Relaxed structures: La2GeMoO8

In La2GeMoO8, a fraction x of the La atoms was replaced by Y. Every composition used one cell of 12 atoms with 2 of these sites, and the atoms and the lattice relaxed.

La2GeMoO8 (I-4), relaxed in r2SCAN+D3(BJ) (our DFT code):
{"group": "I-4", "cell": {"a": 5.278, "c": 11.656}, "sites": [["Ge", "2b", 0, 0, 0.5], ["La", "2a", 0, 0, 0], ["La", "2c", 0, 0.5, 0.25], ["Mo", "2d", 0, 0.5, 0.75], ["O", "8g", 0.141, 0.7488, 0.8296], ["O", "8g", 0.1515, 0.2371, 0.4159]]}

La2GeMoO8 (I-4), relaxed in LC-ωPBE (our DFT code):
{"group": "I-4", "cell": {"a": 5.27, "c": 11.68}, "sites": [["Ge", "2b", 0, 0, 0.5], ["La", "2a", 0, 0, 0], ["La", "2c", 0, 0.5, 0.25], ["Mo", "2d", 0, 0.5, 0.75], ["O", "8g", 0.1371, 0.7472, 0.8285], ["O", "8g", 0.1487, 0.238, 0.4167]]}

La2GeMoO8 (I-4), relaxed in vdW-DF-cx (SIESTA):
{"group": "I-4", "cell": {"a": 5.293, "c": 11.67}, "sites": [["Ge", "2b", 0, 0, 0.5], ["La", "2a", 0, 0, 0], ["La", "2c", 0, 0.5, 0.25], ["Mo", "2d", 0, 0.5, 0.75], ["O", "8g", 0.1451, 0.7488, 0.8309], ["O", "8g", 0.1567, 0.2397, 0.4138]]}

LaYGeMoO8 (I-4), unstable to distortion according to a learned potential, relaxed in PBEsol (our DFT code):
{"group": "I-4", "cell": {"a": 5.184, "c": 11.224}, "sites": [["Ge", "2b", 0, 0, 0.5], ["La", "2c", 0, 0.5, 0.25], ["Mo", "2d", 0, 0.5, 0.75], ["O", "8g", 0.1413, 0.7542, 0.8345], ["O", "8g", 0.1699, 0.2396, 0.4166], ["Y", "2a", 0, 0, 0]]}

LaYGeMoO8 (I-4), unstable to distortion according to a learned potential, relaxed in r2SCAN (our DFT code):
{"group": "I-4", "cell": {"a": 5.207, "c": 11.318}, "sites": [["Ge", "2b", 0, 0, 0.5], ["La", "2c", 0, 0.5, 0.25], ["Mo", "2d", 0, 0.5, 0.75], ["O", "8g", 0.1379, 0.7541, 0.8335], ["O", "8g", 0.1667, 0.239, 0.4179], ["Y", "2a", 0, 0, 0]]}

LaYGeMoO8 (I-4), unstable to distortion according to a learned potential, relaxed in r2SCAN+D3(BJ) (our DFT code):
{"group": "I-4", "cell": {"a": 5.194, "c": 11.272}, "sites": [["Ge", "2b", 0, 0, 0.5], ["La", "2c", 0, 0.5, 0.25], ["Mo", "2d", 0, 0.5, 0.75], ["O", "8g", 0.1389, 0.7541, 0.8339], ["O", "8g", 0.1677, 0.2385, 0.4176], ["Y", "2a", 0, 0, 0]]}

LaYGeMoO8 (I-4), unstable to distortion according to a learned potential, relaxed in LC-ωPBE (our DFT code):
{"group": "I-4", "cell": {"a": 5.186, "c": 11.302}, "sites": [["Ge", "2b", 0, 0, 0.5], ["La", "2c", 0, 0.5, 0.25], ["Mo", "2d", 0, 0.5, 0.75], ["O", "8g", 0.1357, 0.752, 0.8325], ["O", "8g", 0.1646, 0.2395, 0.4183], ["Y", "2a", 0, 0, 0]]}

LaYGeMoO8 (I-4), unstable to distortion according to a learned potential, relaxed in vdW-DF-cx (SIESTA):
{"group": "I-4", "cell": {"a": 5.211, "c": 11.273}, "sites": [["Ge", "2b", 0, 0, 0.5], ["La", "2c", 0, 0.5, 0.25], ["Mo", "2d", 0, 0.5, 0.75], ["O", "8g", 0.143, 0.7541, 0.8354], ["O", "8g", 0.1733, 0.2411, 0.4157], ["Y", "2a", 0, 0, 0]]}

Y2GeMoO8 (I-4), relaxed in LC-ωPBE (our DFT code):
{"group": "I-4", "cell": {"a": 5.073, "c": 11.016}, "sites": [["Ge", "2b", 0, 0, 0.5], ["Mo", "2d", 0, 0.5, 0.75], ["O", "8g", 0.1533, 0.7553, 0.8313], ["O", "8g", 0.165, 0.243, 0.4137], ["Y", "2a", 0, 0, 0], ["Y", "2c", 0, 0.5, 0.25]]}
